Relaxed point defects in Pr3AsBr3 (I4132)

Each is one defect in a periodic cell, named by the atoms that it adds and removes. Nearby atoms may have rearranged, and its site needn't be the most stable one. Unless it was free, the lattice is the bulk crystal's, which may come from another functional.

One Pr vacancy (As8Br24Pr23), relaxed in r2SCAN+rVV10:
55
Lattice="0 0 -11.9586 0 11.9586 0 11.9586 0 0" pbc="T T T"
Pr 4.348 1.505 -10.576
Pr 7.605 4.487 -10.574
Pr 1.398 4.369 -10.475
As 10.482 4.475 -10.454
Br 1.62 7.487 -10.542
Br 7.404 7.571 -10.456
Br 4.571 10.386 -10.46
Br 10.377 10.468 -10.542
Br 7.469 1.412 -10.385
As 1.481 1.508 -10.383
Pr 10.586 1.599 -10.431
Br 4.5 4.582 -10.367
Pr 10.502 7.361 -10.332
Pr 1.495 10.598 -10.329
Pr 10.526 4.563 -7.576
Br 4.489 7.405 -7.568
Br 7.479 10.542 -7.556
Br 4.644 1.534 -7.489
Br 7.407 4.387 -7.469
Pr 1.365 7.538 -7.467
As 10.47 7.46 -7.465
Pr 10.6 10.352 -7.464
As 1.509 10.545 -7.461
Br 10.304 1.48 -7.435
Br 1.595 4.474 -7.447
Pr 4.362 10.497 -7.369
Pr 7.602 7.46 -7.348
Br 7.541 1.5 -4.582
Br 4.396 4.499 -4.583
Pr 10.359 7.477 -4.6
Pr 1.591 10.452 -4.6
Br 1.395 1.522 -4.495
Br 10.552 4.386 -4.47
As 7.48 7.479 -4.479
Pr 4.603 7.595 -4.484
Pr 7.344 10.354 -4.482
As 4.466 10.474 -4.494
Pr 4.422 1.393 -4.406
Pr 7.474 4.604 -4.365
Br 1.501 7.359 -4.387
Br 10.448 10.561 -4.387
Br 10.459 1.401 -1.564
Br 1.489 4.582 -1.61
Pr 7.474 7.362 -1.607
Pr 4.447 10.595 -1.608
As 4.478 1.504 -1.509
Pr 7.346 1.621 -1.509
Pr 4.589 4.369 -1.492
As 7.469 4.49 -1.49
Br 10.56 7.573 -1.487
Br 1.37 10.386 -1.482
Pr 1.624 1.502 -1.431
Pr 10.346 4.484 -1.374
Br 4.388 7.482 -1.396
Br 7.544 10.472 -1.398

One Br vacancy (As8Br23Pr24), relaxed in r2SCAN+rVV10:
55
Lattice="0 0 -11.9586 0 11.9586 0 11.9586 0 0" pbc="T T T"
Pr 4.368 1.52 -10.591
Pr 1.418 4.359 -10.572
Pr 7.598 4.48 -10.581
Br 1.598 7.465 -10.556
Br 10.37 10.464 -10.554
Pr 10.581 1.622 -10.489
As 10.484 4.491 -10.469
Br 7.383 7.565 -10.464
Br 4.576 10.385 -10.456
Br 7.474 1.399 -10.368
As 1.495 1.478 -10.447
Pr 10.469 7.353 -10.36
Br 4.509 4.596 -10.347
Pr 1.492 10.561 -10.327
Pr 1.497 1.358 -7.571
Pr 10.457 4.594 -7.595
Br 4.485 7.376 -7.56
Br 7.474 10.556 -7.566
Br 4.578 1.585 -7.474
Br 7.375 4.384 -7.477
As 10.464 7.465 -7.482
Pr 1.379 7.579 -7.467
Pr 10.582 10.336 -7.47
As 1.495 10.45 -7.46
Br 10.372 1.487 -7.396
Br 1.57 4.468 -7.413
Pr 7.591 7.47 -7.353
Pr 4.366 10.46 -7.347
Br 7.565 1.495 -4.576
Br 4.381 4.494 -4.581
Pr 10.344 7.464 -4.605
Pr 1.61 10.456 -4.589
Br 1.392 1.587 -4.476
Br 10.573 4.386 -4.489
As 7.474 7.472 -4.483
Pr 4.604 7.594 -4.475
Pr 7.357 10.343 -4.48
As 4.484 10.472 -4.475
Pr 4.479 1.391 -4.363
Pr 7.473 4.603 -4.365
Br 1.495 7.369 -4.38
Br 10.464 10.55 -4.386
Br 10.439 1.378 -1.607
Pr 7.475 7.354 -1.613
Pr 4.491 10.584 -1.604
As 4.464 1.5 -1.501
Pr 7.351 1.612 -1.491
Pr 4.544 4.38 -1.485
As 7.474 4.483 -1.493
Br 10.567 7.571 -1.504
Br 1.42 10.402 -1.478
Pr 1.571 1.603 -1.369
Pr 10.404 4.475 -1.39
Br 4.376 7.479 -1.396
Br 7.573 10.467 -1.394
